Relaxed structures: P4/mmm MnPd(001) on R-3m CuAlO2(01-12)

2 cells of MnPd(001) on 2 of CuAlO2(01-12), with [100] along [2-1-10]; the film is strained by +3.5% and −0.3% in the plane and −1.8% along its normal. The learned potential PET-MAD placed the film on the substrate, for up to three pairs of terminations. DFT then relaxed up to 6 Å on each side of the interface, with the rest of the substrate held and the rest of the film rigid, and the same atoms of each slab alone.

The interface (16 Al, 16 Cu, 16 Mn, 32 O and 16 Pd atoms), relaxed in r2SCAN+rVV10:
96
Lattice="5.6686 0 0 0 5.8806 0 0 0 44.8" pbc="T T F"
O 1.416 2.818 6.6
O 4.25 2.818 6.6
Cu 1.417 1.032 7.088
Cu 4.252 1.032 7.088
Al 2.834 3.791 7.165
Al 5.668 3.791 7.165
O 1.416 5.087 7.51
O 4.251 5.087 7.51
O 2.833 3.541 8.998
O 5.668 3.541 8.998
Al 1.416 4.711 9.44
Al 4.25 4.711 9.44
Cu 0.001 1.752 9.47
Cu 2.835 1.752 9.47
O 0 5.853 9.947
O 2.834 5.853 9.947
O 1.417 4.255 11.296
O 4.251 4.255 11.296
Cu 1.417 2.466 11.805
Cu 4.252 2.466 11.805
Al 0 5.406 11.805
Al 2.834 5.406 11.805
O 1.417 0.677 12.323
O 4.252 0.677 12.323
O 0 4.937 13.645
O 2.834 4.937 13.645
Al 1.417 0.208 14.163
Al 4.252 0.208 14.163
Cu 0 3.148 14.163
Cu 2.834 3.148 14.163
O 0 1.36 14.681
O 2.834 1.36 14.681
O 1.417 5.62 16.002
O 4.252 5.62 16.002
Al 0 0.891 16.52
Al 2.834 0.891 16.52
Cu 1.417 3.832 16.52
Cu 4.252 3.832 16.52
O 1.417 2.043 17.039
O 4.252 2.043 17.039
O 0 0.422 18.36
O 2.834 0.422 18.36
Al 1.417 1.574 18.878
Al 4.252 1.574 18.878
Cu 0 4.515 18.878
Cu 2.834 4.515 18.878
O 0 2.732 19.396
O 2.834 2.732 19.397
O 1.417 1.112 20.726
O 4.251 1.111 20.726
Al 0 2.266 21.232
Al 2.834 2.266 21.232
Cu 1.417 5.216 21.265
Cu 4.251 5.216 21.265
O 1.417 3.424 21.754
O 4.252 3.424 21.755
O 0 1.797 23.081
O 2.835 1.797 23.081
Al 1.417 2.958 23.579
Al 4.252 2.958 23.579
Cu 0 0.011 23.71
Cu 2.834 0.01 23.709
O 0 4.039 24.131
O 2.834 4.039 24.131
Mn -0.001 4.387 26.145
Mn 2.834 4.387 26.145
Mn 2.834 1.389 26.162
Mn 5.668 1.389 26.163
Pd 1.417 2.883 27.881
Pd 4.251 2.883 27.881
Pd 1.417 5.824 27.9
Pd 4.251 5.824 27.9
Mn 2.834 1.422 29.684
Mn 5.668 1.422 29.684
Mn 2.834 4.352 29.681
Mn 5.668 4.352 29.681
Pd 1.417 2.888 31.441
Pd 4.251 2.888 31.441
Pd 1.417 5.828 31.441
Pd 4.251 5.828 31.441
Mn 2.834 1.418 33.209
Mn 5.668 1.418 33.209
Mn 2.834 4.358 33.209
Mn 5.668 4.358 33.209
Pd 1.417 2.888 34.977
Pd 4.251 2.888 34.977
Pd 1.417 5.828 34.977
Pd 4.251 5.828 34.977
Mn 2.834 1.418 36.745
Mn 5.668 1.418 36.745
Mn 2.834 4.358 36.745
Mn 5.668 4.358 36.745
Pd 1.417 2.888 38.512
Pd 4.251 2.888 38.512
Pd 1.417 5.828 38.512
Pd 4.251 5.828 38.512

The strained slab of P4/mmm MnPd(001) alone (16 Mn and 16 Pd atoms), relaxed in r2SCAN+rVV10:
32
Lattice="5.6686 0 0 0 5.8806 0 0 0 25.6" pbc="T T F"
Mn 2.832 1.406 6.609
Mn 5.666 1.406 6.609
Mn 2.832 4.347 6.609
Mn 5.666 4.347 6.609
Pd 1.415 2.877 8.341
Pd 4.249 2.877 8.341
Pd 1.415 5.817 8.341
Pd 4.249 5.817 8.341
Mn 2.832 1.406 10.147
Mn 5.667 1.406 10.147
Mn 2.832 4.347 10.147
Mn 5.667 4.347 10.147
Pd 1.415 2.877 11.916
Pd 4.249 2.877 11.916
Pd 1.415 5.817 11.916
Pd 4.249 5.817 11.916
Mn 2.832 1.406 13.684
Mn 5.667 1.406 13.684
Mn 2.832 4.347 13.684
Mn 5.667 4.347 13.684
Pd 1.415 2.877 15.452
Pd 4.249 2.877 15.452
Pd 1.415 5.817 15.452
Pd 4.249 5.817 15.452
Mn 2.832 1.406 17.22
Mn 5.667 1.406 17.22
Mn 2.832 4.347 17.22
Mn 5.667 4.347 17.22
Pd 1.415 2.877 18.988
Pd 4.249 2.877 18.988
Pd 1.415 5.817 18.988
Pd 4.249 5.817 18.988

The interface (16 Al, 16 Cu, 16 Mn, 32 O and 16 Pd atoms), relaxed in r2SCAN+rVV10:
96
Lattice="5.6686 0 0 0 5.8806 0 0 0 46.08" pbc="T T F"
O 1.416 2.818 7.101
O 4.25 2.818 7.101
Cu 1.417 1.032 7.589
Cu 4.252 1.032 7.589
Al 2.834 3.791 7.665
Al 5.668 3.791 7.665
O 1.416 5.087 8.01
O 4.251 5.087 8.01
O 2.833 3.541 9.499
O 5.668 3.541 9.499
Al 1.416 4.711 9.94
Al 4.25 4.711 9.94
Cu 0.001 1.752 9.97
Cu 2.835 1.752 9.97
O 0 5.853 10.448
O 2.834 5.853 10.448
O 1.417 4.255 11.796
O 4.251 4.255 11.796
Cu 1.417 2.466 12.306
Cu 4.252 2.466 12.306
Al 0 5.406 12.306
Al 2.834 5.406 12.306
O 1.417 0.677 12.824
O 4.252 0.677 12.824
O 0 4.937 14.145
O 2.834 4.937 14.145
Al 1.417 0.208 14.663
Al 4.252 0.208 14.663
Cu 0 3.148 14.663
Cu 2.834 3.148 14.663
O 0 1.36 15.182
O 2.834 1.36 15.182
O 1.417 5.62 16.503
O 4.252 5.62 16.503
Al 0 0.891 17.021
Al 2.834 0.891 17.021
Cu 1.417 3.832 17.021
Cu 4.252 3.832 17.021
O 1.417 2.043 17.539
O 4.252 2.043 17.539
O 0 0.422 18.86
O 2.834 0.422 18.86
Al 1.417 1.574 19.379
Al 4.252 1.574 19.379
Cu 0 4.515 19.379
Cu 2.834 4.515 19.379
O 0 2.724 19.891
O 2.834 2.724 19.891
O 1.417 1.134 21.253
O 4.251 1.134 21.253
Al 0 2.284 21.75
Al 2.834 2.284 21.75
Cu 1.417 5.222 21.659
Cu 4.251 5.222 21.659
O 1.417 3.458 22.191
O 4.251 3.458 22.19
O 0 1.968 23.675
O 2.834 1.968 23.675
Al 1.417 3.212 24.035
Al 4.251 3.212 24.035
Cu 0.001 0.279 24.534
Cu 2.836 0.28 24.538
O 2.834 4.276 24.516
O 5.668 4.275 24.516
Pd 1.425 1.667 26.582
Pd 4.259 1.667 26.582
Pd 1.426 4.662 26.676
Pd 4.261 4.662 26.676
Mn 0.009 0.235 28.313
Mn 2.843 0.235 28.313
Mn 0.008 3.141 28.287
Mn 2.843 3.141 28.287
Pd 1.426 1.699 30.119
Pd 4.26 1.699 30.119
Pd 1.426 4.632 30.107
Pd 4.26 4.632 30.107
Mn 0.009 0.225 31.86
Mn 2.843 0.225 31.86
Mn 0.009 3.165 31.86
Mn 2.843 3.165 31.86
Pd 1.426 1.695 33.628
Pd 4.26 1.695 33.628
Pd 1.426 4.635 33.628
Pd 4.26 4.635 33.628
Mn 0.009 0.225 35.396
Mn 2.843 0.225 35.396
Mn 0.009 3.165 35.396
Mn 2.843 3.165 35.396
Pd 1.426 1.695 37.164
Pd 4.26 1.695 37.164
Pd 1.426 4.635 37.164
Pd 4.26 4.635 37.164
Mn 0.009 0.225 38.932
Mn 2.843 0.225 38.932
Mn 0.009 3.165 38.932
Mn 2.843 3.165 38.932

The strained slab of P4/mmm MnPd(001) alone (16 Mn and 16 Pd atoms), relaxed in r2SCAN+rVV10:
32
Lattice="5.6686 0 0 0 5.8806 0 0 0 25.6" pbc="T T F"
Pd 1.425 1.707 6.707
Pd 4.26 1.707 6.707
Pd 1.425 4.647 6.707
Pd 4.26 4.647 6.707
Mn 0.008 0.237 8.336
Mn 2.842 0.237 8.336
Mn 0.008 3.178 8.336
Mn 2.842 3.178 8.336
Pd 1.425 1.707 10.173
Pd 4.259 1.707 10.173
Pd 1.425 4.648 10.173
Pd 4.259 4.648 10.173
Mn 0.008 0.237 11.916
Mn 2.842 0.237 11.916
Mn 0.008 3.178 11.916
Mn 2.842 3.178 11.916
Pd 1.425 1.707 13.684
Pd 4.26 1.707 13.684
Pd 1.425 4.648 13.684
Pd 4.26 4.648 13.684
Mn 0.008 0.237 15.452
Mn 2.842 0.237 15.452
Mn 0.008 3.178 15.452
Mn 2.842 3.178 15.452
Pd 1.425 1.707 17.22
Pd 4.26 1.707 17.22
Pd 1.425 4.648 17.22
Pd 4.26 4.648 17.22
Mn 0.008 0.237 18.988
Mn 2.842 0.237 18.988
Mn 0.008 3.178 18.988
Mn 2.842 3.178 18.988
